Relaxed structures: Fm-3m Mg2Sn(111) on Fm-3m Rb2PtCl6(111)

7 cells of Mg2Sn(111) on 3 of Rb2PtCl6(111), with [12-3] along [1-21]; the film is strained by −4.4% and −4.4% in the plane and +2.2% along its normal. The learned potential PET-MAD placed the film on the substrate, for up to three pairs of terminations. DFT then relaxed up to 6 Å on each side of the interface, with the rest of the substrate held and the rest of the film rigid, and the same atoms of each slab alone.

The interface (72 Cl, 84 Mg, 12 Pt, 24 Rb and 42 Sn atoms), relaxed in r2SCAN+rVV10:
234
Lattice="0 12.0461 0 -10.4322 -6.0231 0 0 0 60.48" pbc="T T F"
Cl -8.774 -5.065 7.794
Cl -6.953 -1.909 7.792
Cl -8.608 0.957 7.795
Cl -5.296 0.958 7.794
Cl -1.654 0.957 7.795
Cl -10.431 4.114 7.792
Cl -3.476 4.114 7.792
Cl -5.131 6.98 7.795
Cl -1.819 6.981 7.794
Rb -10.427 -2.01 7.897
Rb -6.95 4.013 7.897
Rb -3.472 10.036 7.897
Pt -10.428 -6.021 9.135
Pt -6.951 0.002 9.135
Pt -3.474 6.025 9.135
Cl -10.431 -4.126 10.506
Cl -8.593 -0.95 10.503
Cl -5.311 -0.946 10.505
Cl -6.954 1.897 10.506
Cl -8.788 5.077 10.505
Cl -5.116 5.074 10.503
Cl -1.833 5.077 10.505
Cl -3.476 7.92 10.506
Cl -1.639 11.096 10.503
Rb -6.951 -4.013 10.603
Rb -10.429 2.01 10.603
Rb -3.474 2.01 10.603
Rb -6.955 0 13.446
Rb 0 0 13.446
Rb -3.477 6.023 13.446
Cl -8.604 -3.063 13.518
Cl -5.305 -3.063 13.518
Cl -3.477 0.103 13.518
Cl -8.783 2.96 13.518
Cl -5.127 2.96 13.518
Cl -1.828 2.96 13.518
Cl -6.955 6.126 13.518
Cl 0 6.126 13.518
Cl -1.65 8.983 13.518
Pt -6.955 -4.015 14.865
Pt -3.477 2.008 14.865
Pt 0 8.031 14.865
Cl -8.604 -4.968 16.212
Cl -6.955 -2.111 16.212
Cl -8.783 1.055 16.212
Cl -5.127 1.055 16.212
Cl -1.828 1.055 16.212
Cl -3.477 3.912 16.212
Cl -5.305 7.078 16.212
Cl -1.65 7.078 16.212
Cl 0 9.936 16.212
Rb -3.477 -2.008 16.285
Rb -6.955 4.015 16.285
Rb 0 4.015 16.285
Rb -6.955 -4.015 19.124
Rb -3.477 2.008 19.124
Rb 0 8.031 19.124
Cl -8.783 -1.055 19.197
Cl -5.127 -1.055 19.197
Cl -1.828 -1.055 19.197
Cl -6.955 2.111 19.197
Cl 0 2.111 19.197
Cl -8.604 4.968 19.197
Cl -5.305 4.968 19.197
Cl -1.65 4.968 19.197
Cl -3.477 8.134 19.197
Pt -3.477 -2.008 20.544
Pt -6.955 4.015 20.544
Pt 0 4.015 20.544
Cl -8.783 -2.96 21.891
Cl -5.127 -2.96 21.891
Cl -3.477 -0.103 21.891
Cl -8.604 3.063 21.891
Cl -5.305 3.063 21.891
Cl -1.65 3.063 21.891
Cl -6.955 5.92 21.891
Cl 0 5.92 21.891
Cl -1.828 9.086 21.891
Rb -6.955 0 21.963
Rb 0 0 21.963
Rb -3.477 6.023 21.963
Cl -10.373 4.109 24.432
Rb -7.096 4.189 24.646
Rb -3.4 9.979 24.618
Rb -0.045 4.031 24.698
Cl -5.336 7.012 24.799
Cl -6.834 -2.099 24.928
Cl -1.826 7.047 25.082
Cl -8.737 0.831 25.165
Cl -5.612 1.01 25.262
Cl -1.848 0.825 25.616
Cl -3.296 4.236 25.555
Cl -9.11 -4.779 25.695
Pt -7.169 -0.114 26.528
Pt -3.258 6.238 26.661
Rb -10.247 2.939 27.093
Pt -0.208 0.419 27.156
Rb -6.553 8.037 27.408
Cl -8.805 -1.393 27.696
Rb -3.999 2.025 27.66
Cl -3.28 8.325 27.758
Cl -5.522 -0.868 28.152
Cl -7.152 2.854 28.177
Cl -4.503 5.424 28.52
Cl -1.802 -0.629 28.565
Cl -8.946 6.161 28.761
Cl -1.275 3.198 28.924
Cl -0.61 6.936 29.245
Mg -10.153 -1.181 29.734
Mg -3.002 6.923 29.731
Mg -7.097 3.383 30.414
Mg -5.727 -0.845 30.571
Mg -1.212 10.543 30.727
Mg -8.848 -4.526 30.78
Mg -2.527 2.787 30.941
Sn -3.735 9.31 31.741
Sn -8.203 -1.761 31.786
Sn -5.098 1.734 31.8
Sn -9.556 2.823 31.836
Sn -6.717 5.875 31.869
Sn -2.219 5.354 32.087
Sn -0.791 0.92 32.169
Mg -7.683 0.904 32.756
Mg -6.231 -3.512 32.865
Mg -3.262 -0.1 32.954
Mg -0.213 3.562 33.04
Mg -4.673 4.311 32.976
Mg -1.589 7.907 32.996
Mg -9.206 5.32 33.147
Mg -8.168 -1.683 34.801
Mg -5.212 1.742 34.795
Mg -9.626 2.618 34.824
Mg -6.68 6.036 34.844
Mg -3.737 9.451 34.796
Mg -2.248 5.218 34.905
Mg -0.764 0.901 34.971
Sn -6.201 -3.42 35.977
Sn -3.22 0.022 35.977
Sn -7.691 0.882 35.977
Sn -0.239 3.464 35.977
Sn -4.71 4.324 35.977
Sn -9.181 5.185 35.977
Sn -1.73 7.766 35.977
Mg -8.686 -4.281 37.006
Mg -5.705 -0.839 37.006
Mg -10.176 0.022 37.006
Mg -2.725 2.603 37.006
Mg -7.196 3.463 37.006
Mg -4.215 6.905 37.006
Mg -1.234 10.347 37.006
Mg -6.201 -3.419 38.921
Mg -3.221 0.023 38.921
Mg -7.692 0.883 38.921
Mg -0.24 3.464 38.921
Mg -4.711 4.325 38.921
Mg -9.182 5.185 38.921
Mg -1.73 7.766 38.921
Sn -8.685 -4.28 39.952
Sn -5.704 -0.838 39.952
Sn -10.175 0.022 39.952
Sn -2.723 2.603 39.952
Sn -7.194 3.464 39.952
Sn -4.214 6.906 39.952
Sn -1.233 10.347 39.952
Mg -8.189 -1.699 40.982
Mg -0.738 0.882 40.982
Mg -5.208 1.742 40.982
Mg -9.68 2.603 40.982
Mg -2.228 5.184 40.982
Mg -6.699 6.045 40.982
Mg -3.718 9.486 40.982
Mg -8.685 -4.28 42.896
Mg -5.705 -0.838 42.896
Mg -10.175 0.022 42.896
Mg -2.724 2.604 42.896
Mg -7.195 3.464 42.896
Mg -4.214 6.906 42.896
Mg -1.234 10.348 42.896
Sn -8.188 -1.699 43.928
Sn -0.736 0.882 43.928
Sn -5.207 1.743 43.928
Sn -9.678 2.603 43.928
Sn -2.227 5.185 43.928
Sn -6.697 6.045 43.928
Sn -3.717 9.487 43.928
Mg -6.202 -3.42 44.957
Mg -3.221 0.022 44.957
Mg -7.692 0.882 44.957
Mg -0.241 3.463 44.957
Mg -4.712 4.324 44.957
Mg -9.183 5.184 44.957
Mg -1.731 7.765 44.957
Mg -8.188 -1.698 46.872
Mg -0.737 0.883 46.872
Mg -5.208 1.743 46.872
Mg -9.679 2.604 46.872
Mg -2.227 5.185 46.872
Mg -6.698 6.045 46.872
Mg -3.717 9.487 46.872
Sn -6.201 -3.42 47.903
Sn -3.22 0.022 47.903
Sn -7.691 0.882 47.903
Sn -0.239 3.464 47.903
Sn -4.71 4.324 47.903
Sn -9.181 5.185 47.903
Sn -1.73 7.766 47.903
Mg -8.683 -4.282 48.95
Mg -5.702 -0.84 48.95
Mg -10.173 0.021 48.95
Mg -2.722 2.602 48.95
Mg -7.193 3.462 48.95
Mg -4.212 6.904 48.95
Mg -1.231 10.346 48.95
Mg -6.199 -3.421 50.817
Mg -3.218 0.021 50.817
Mg -7.689 0.881 50.817
Mg -0.237 3.462 50.817
Mg -4.708 4.323 50.817
Mg -9.179 5.183 50.817
Mg -1.728 7.764 50.817
Sn -8.684 -4.282 51.93
Sn -5.703 -0.84 51.93
Sn -10.174 0.021 51.93
Sn -2.722 2.602 51.93
Sn -7.193 3.462 51.93
Sn -4.213 6.904 51.93
Sn -1.232 10.346 51.93
Mg -8.185 -1.7 52.745
Mg -0.734 0.881 52.745
Mg -5.205 1.741 52.745
Mg -9.676 2.602 52.745
Mg -2.224 5.183 52.745
Mg -6.695 6.044 52.745
Mg -3.715 9.485 52.745

The strained slab of Fm-3m Mg2Sn(111) alone (84 Mg and 42 Sn atoms), relaxed in r2SCAN+rVV10:
126
Lattice="0 12.0461 0 -10.4322 -6.0231 0 0 0 35.84" pbc="T T F"
Mg -8.709 -4.294 7.156
Mg -5.729 -0.853 7.156
Mg -10.199 0.008 7.156
Mg -2.748 2.589 7.156
Mg -7.219 3.449 7.156
Mg -4.238 6.891 7.156
Mg -1.257 10.333 7.156
Sn -8.213 -1.713 7.923
Sn -0.761 0.868 7.923
Sn -5.232 1.728 7.924
Sn -9.703 2.589 7.923
Sn -2.251 5.17 7.923
Sn -6.722 6.031 7.923
Sn -3.741 9.473 7.923
Mg -6.225 -3.433 9.032
Mg -3.245 0.008 9.032
Mg -7.716 0.868 9.032
Mg -0.264 3.45 9.032
Mg -4.735 4.311 9.032
Mg -9.206 5.171 9.032
Mg -1.754 7.752 9.032
Mg -8.209 -1.712 10.914
Mg -0.757 0.869 10.914
Mg -5.229 1.729 10.915
Mg -9.7 2.59 10.914
Mg -2.248 5.171 10.914
Mg -6.719 6.032 10.914
Mg -3.738 9.473 10.914
Sn -6.221 -3.433 11.958
Sn -3.241 0.009 11.958
Sn -7.712 0.87 11.958
Sn -0.26 3.451 11.958
Sn -4.731 4.311 11.958
Sn -9.202 5.172 11.958
Sn -1.75 7.753 11.958
Mg -8.707 -4.294 12.988
Mg -5.726 -0.852 12.988
Mg -10.197 0.009 12.988
Mg -2.745 2.59 12.988
Mg -7.216 3.45 12.988
Mg -4.236 6.892 12.988
Mg -1.255 10.334 12.988
Mg -6.222 -3.432 14.902
Mg -3.241 0.01 14.902
Mg -7.712 0.87 14.902
Mg -0.261 3.451 14.902
Mg -4.732 4.312 14.902
Mg -9.203 5.172 14.902
Mg -1.751 7.753 14.902
Sn -8.705 -4.293 15.934
Sn -5.725 -0.851 15.934
Sn -10.196 0.009 15.934
Sn -2.744 2.59 15.934
Sn -7.215 3.451 15.934
Sn -4.234 6.893 15.934
Sn -1.254 10.334 15.934
Mg -8.21 -1.712 16.963
Mg -0.758 0.869 16.963
Mg -5.229 1.729 16.963
Mg -9.7 2.59 16.963
Mg -2.249 5.171 16.963
Mg -6.72 6.032 16.963
Mg -3.739 9.473 16.963
Mg -8.706 -4.293 18.878
Mg -5.725 -0.851 18.878
Mg -10.196 0.01 18.878
Mg -2.745 2.591 18.878
Mg -7.216 3.451 18.878
Mg -4.235 6.893 18.878
Mg -1.254 10.335 18.878
Sn -8.209 -1.712 19.909
Sn -0.757 0.869 19.909
Sn -5.228 1.73 19.909
Sn -9.699 2.59 19.909
Sn -2.247 5.172 19.909
Sn -6.718 6.032 19.909
Sn -3.738 9.474 19.909
Mg -6.223 -3.433 20.939
Mg -3.242 0.009 20.939
Mg -7.713 0.869 20.939
Mg -0.262 3.45 20.939
Mg -4.732 4.311 20.939
Mg -9.203 5.171 20.939
Mg -1.752 7.753 20.939
Mg -8.209 -1.711 22.854
Mg -0.757 0.87 22.854
Mg -5.229 1.73 22.854
Mg -9.699 2.591 22.854
Mg -2.248 5.172 22.854
Mg -6.719 6.032 22.854
Mg -3.738 9.474 22.854
Sn -6.221 -3.433 23.885
Sn -3.241 0.009 23.885
Sn -7.712 0.87 23.885
Sn -0.26 3.451 23.885
Sn -4.731 4.311 23.885
Sn -9.202 5.172 23.885
Sn -1.75 7.753 23.885
Mg -8.704 -4.295 24.932
Mg -5.723 -0.853 24.932
Mg -10.194 0.008 24.932
Mg -2.742 2.589 24.932
Mg -7.213 3.449 24.932
Mg -4.233 6.891 24.932
Mg -1.252 10.333 24.932
Mg -6.219 -3.434 26.798
Mg -3.239 0.008 26.798
Mg -7.71 0.868 26.798
Mg -0.258 3.449 26.798
Mg -4.729 4.31 26.798
Mg -9.2 5.17 26.798
Mg -1.748 7.752 26.798
Sn -8.704 -4.295 27.912
Sn -5.724 -0.853 27.912
Sn -10.195 0.007 27.912
Sn -2.743 2.589 27.912
Sn -7.214 3.449 27.912
Sn -4.233 6.891 27.912
Sn -1.253 10.333 27.912
Mg -8.206 -1.713 28.726
Mg -0.755 0.868 28.726
Mg -5.226 1.728 28.726
Mg -9.697 2.589 28.726
Mg -2.245 5.17 28.726
Mg -6.716 6.03 28.726
Mg -3.735 9.472 28.726
